Relaxed surfaces of HfTiN2 (P63/mmc)

Miller indices refer to the conventional cell with roughly a = 3.1 Å, c = 20.6 Å. A slab's termination, or an adsorbate's site, needn't be the most stable one. Unless it was free, the lattice is the bulk crystal's, which may come from another functional.

A (10-10) slab (16 Hf, 32 N and 16 Ti atoms), relaxed in r2SCAN with the first 40 atoms held:
64
Lattice="3.0912 0 0 0 20.5788 0 0 0 30.1701" pbc="T T F"
Ti 1.546 1.222 11.962
Ti 1.546 9.068 11.962
N 1.546 12.686 11.962
N 1.546 18.182 11.962
N 0 2.397 12.854
N 0 7.893 12.854
Ti 0 11.511 12.854
N 0 15.434 12.854
Ti 0 19.357 12.854
N 1.546 0 13.747
Hf 1.546 3.69 13.747
Hf 1.546 6.6 13.747
N 1.546 10.289 13.747
Hf 1.546 13.979 13.747
Hf 1.546 16.889 13.747
Ti 0 1.222 14.639
N 0 5.145 14.639
Ti 0 9.068 14.639
N 0 12.686 14.639
N 0 18.182 14.639
N 1.546 2.397 15.531
N 1.546 7.893 15.531
Ti 1.546 11.511 15.531
N 1.546 15.434 15.531
Ti 1.546 19.357 15.531
N 0 0 16.424
Hf 0 3.69 16.424
Hf 0 6.6 16.424
N 0 10.289 16.424
Hf 0 13.979 16.424
Hf 0 16.889 16.424
Ti 1.546 1.222 17.316
N 1.546 5.145 17.316
Ti 1.546 9.068 17.316
N 1.546 12.686 17.316
N 1.546 18.182 17.316
N 0 2.397 18.208
N 0 7.893 18.208
Ti 0 11.511 18.208
Ti 0 19.357 18.208
N 0 15.434 7.776
Hf 1.546 14.026 8.452
Hf 1.546 16.842 8.452
N 0 12.643 9.239
N 0 18.225 9.239
N 1.546 15.434 10.159
Ti 1.546 11.54 10.313
Ti 1.546 19.328 10.313
N 0 0.061 11.062
N 0 10.228 11.062
Hf 0 13.98 11.091
Hf 0 16.888 11.091
Hf 1.546 3.691 19.079
Hf 1.546 6.599 19.079
N 1.546 10.351 19.108
N 1.546 20.517 19.108
Ti 0 1.251 19.857
Ti 0 9.039 19.857
N 0 5.145 20.011
N 1.546 2.354 20.931
N 1.546 7.936 20.931
Hf 0 3.737 21.719
Hf 0 6.553 21.719
N 1.546 5.145 22.395

A (10-11) slab (16 Hf, 32 N and 16 Ti atoms), relaxed in r2SCAN with the first 39 atoms held:
64
Lattice="3.0912 0 0 1.5456 20.7522 0 0 0 30.2981" pbc="T T F"
N 1.546 14.73 11.737
N 3.091 9.513 11.958
Ti 1.546 18.62 12.243
Hf 3.091 13.172 12.434
N 3.091 1.456 12.71
Ti 1.546 8.186 12.685
Hf 3.091 16.057 12.809
N 1.546 11.774 13.152
N 3.091 19.716 13.285
N 3.091 6.906 13.419
Hf 1.546 2.623 13.761
Ti 3.091 10.494 13.885
N 1.546 17.224 13.861
Hf 1.546 5.508 14.137
Ti 3.091 0.061 14.328
N 3.091 14.384 14.392
N 1.546 9.167 14.613
N 3.091 3.951 14.834
Ti 3.091 18.274 14.898
Hf 1.546 12.826 15.089
Ti 3.091 7.841 15.34
N 1.546 1.11 15.364
Hf 1.546 15.712 15.464
N 3.091 11.429 15.807
N 1.546 19.371 15.94
N 1.546 6.56 16.073
Hf 3.091 2.278 16.416
Ti 1.546 10.149 16.54
N 3.091 16.879 16.516
Hf 3.091 5.163 16.791
N 1.546 14.039 17.046
Ti 3.091 20.467 16.983
N 3.091 8.822 17.267
N 1.546 3.605 17.489
Ti 1.546 17.929 17.552
Hf 3.091 12.481 17.743
N 3.091 0.765 18.019
Ti 1.546 7.495 17.995
N 1.546 11.084 18.462
Hf 3.091 16.685 7.741
N 1.546 17.962 8.546
N 3.091 15.096 9.106
Ti 3.091 18.902 9.746
Hf 1.546 13.54 9.843
Hf 1.546 16.393 10.213
N 3.091 12.121 10.404
N 1.546 20.091 10.7
N 3.091 17.586 11.257
Ti 1.546 10.882 11.361
Ti 1.546 0.281 11.821
N 3.091 18.96 18.59
N 3.091 6.22 18.706
Hf 1.546 1.933 19.048
Ti 3.091 9.695 19.03
Hf 1.546 4.818 19.414
Ti 1.546 20.165 19.504
N 1.546 8.511 19.879
N 3.091 3.259 20.157
Ti 3.091 7.134 20.49
N 1.546 0.372 20.712
N 1.546 5.907 21.423
Hf 3.091 1.643 21.671
Hf 3.091 4.437 22.028
N 1.546 2.956 22.523

A (10-12) slab (16 Hf, 32 N and 16 Ti atoms), relaxed in r2SCAN:
64
Lattice="3.0912 0 0 0 21.2639 0 0 0 27.4339" pbc="T T F"
N 1.546 17.595 7.798
N 0 14.357 7.919
Hf 1.546 12.876 8.351
Hf 1.546 15.746 8.582
N 0 11.381 8.795
Ti 0 18.264 8.796
Ti 1.546 10.045 9.543
N 0 8.633 9.946
N 0 16.621 10.006
N 1.546 19.284 9.953
N 1.546 13.72 10.339
Ti 1.546 7.347 10.582
Hf 1.546 1.505 10.67
N 0 5.872 10.848
Hf 0 12.172 10.911
Ti 0 20.105 11.041
Hf 1.546 4.446 11.281
Ti 1.546 17.616 11.31
N 1.546 10.718 11.45
Hf 0 15 11.463
N 0 2.738 11.905
Ti 0 9.379 11.971
N 1.546 21.161 12.128
N 0 18.557 12.444
N 1.546 7.957 12.453
N 1.546 15.955 12.674
N 0 13.162 12.924
Ti 0 6.566 13.003
Hf 0 0.902 13.272
N 1.546 5.112 13.339
Hf 1.546 11.525 13.488
Ti 1.546 19.529 13.59
Ti 0 16.932 13.844
Hf 0 3.672 13.946
N 0 10.085 14.095
Hf 1.546 14.295 14.161
Ti 1.546 8.631 14.431
N 1.546 2.035 14.51
N 0 20.506 14.759
N 0 7.24 14.981
N 1.546 17.904 14.99
N 0 15.3 15.306
Ti 1.546 5.819 15.463
N 1.546 12.459 15.529
Hf 1.546 0.197 15.971
N 0 4.479 15.984
Ti 0 18.845 16.124
Hf 0 10.751 16.153
Ti 1.546 16.356 16.393
Hf 1.546 3.025 16.523
N 1.546 9.326 16.586
Hf 0 13.692 16.764
Ti 0 7.85 16.851
N 0 1.478 17.095
N 1.546 19.84 17.428
N 1.546 6.565 17.488
N 0 17.177 17.481
Ti 0 5.153 17.891
N 1.546 3.816 18.639
Ti 1.546 18.197 18.638
Hf 0 20.715 18.851
Hf 0 2.321 19.083
N 1.546 0.841 19.515
N 0 18.867 19.636

A (10-16) slab (20 Hf, 40 N and 20 Ti atoms), relaxed in r2SCAN:
80
Lattice="3.0912 0 0 0 26.1054 0 0 0 26.1195" pbc="T T F"
N 0 0.51 7.691
Ti 0 24.781 8.521
Hf 1.546 1.388 8.634
N 1.546 3.604 8.602
Hf 1.546 18.128 8.575
Hf 0 5.127 8.688
N 1.546 6.711 8.685
N 1.546 9.674 8.839
N 1.546 12.786 8.781
Ti 0 8.202 8.976
Ti 0 11.185 8.996
Hf 0 14.303 8.975
N 0 22.812 9.031
N 1.546 16.072 9.172
Ti 0 20.877 9.646
N 1.546 25.316 9.695
N 0 18.732 10.075
Ti 1.546 23.17 10.367
N 0 1.851 10.616
Hf 0 16.635 10.7
Hf 1.546 3.478 10.779
N 0 5.063 10.816
Ti 1.546 6.568 10.914
N 0 8.084 10.965
Ti 1.546 9.597 11.001
N 0 11.082 10.975
N 1.546 21.14 10.981
Hf 1.546 12.669 11.054
N 0 14.366 11.165
Hf 0 25.783 11.157
Ti 1.546 19.112 11.519
N 0 23.662 11.85
N 1.546 17.076 12.234
Ti 0 21.565 12.425
N 1.546 0.212 12.773
Hf 1.546 14.954 12.8
Hf 0 1.896 12.985
N 1.546 3.458 12.976
Ti 0 4.989 13.042
N 1.546 6.464 13.06
Ti 0 7.939 13.077
N 1.546 9.47 13.144
Hf 0 11.032 13.135
N 0 19.517 13.06
N 1.546 12.716 13.347
Hf 1.546 24.079 13.319
Ti 0 17.468 13.695
N 1.546 21.957 13.886
N 0 15.371 14.269
Ti 1.546 19.921 14.6
Hf 0 13.25 14.963
N 0 24.667 14.954
Hf 1.546 0.259 15.066
N 0 1.846 15.145
Ti 1.546 3.331 15.118
N 1.546 17.893 15.138
N 0 4.844 15.154
Ti 1.546 6.36 15.206
N 0 7.865 15.304
Hf 1.546 9.45 15.341
Hf 0 22.398 15.419
N 0 11.077 15.503
Ti 1.546 15.864 15.752
N 0 20.302 16.044
N 1.546 13.717 16.424
Ti 0 18.156 16.473
N 1.546 22.962 16.948
Ti 0 1.743 17.124
Ti 0 4.726 17.144
N 0 16.221 17.089
Hf 0 24.731 17.145
N 1.546 0.142 17.339
N 1.546 3.254 17.281
N 1.546 6.217 17.435
Hf 0 7.801 17.432
N 1.546 9.323 17.518
Hf 1.546 11.54 17.485
Hf 1.546 20.905 17.544
Ti 0 14.252 17.598
N 0 12.418 18.428
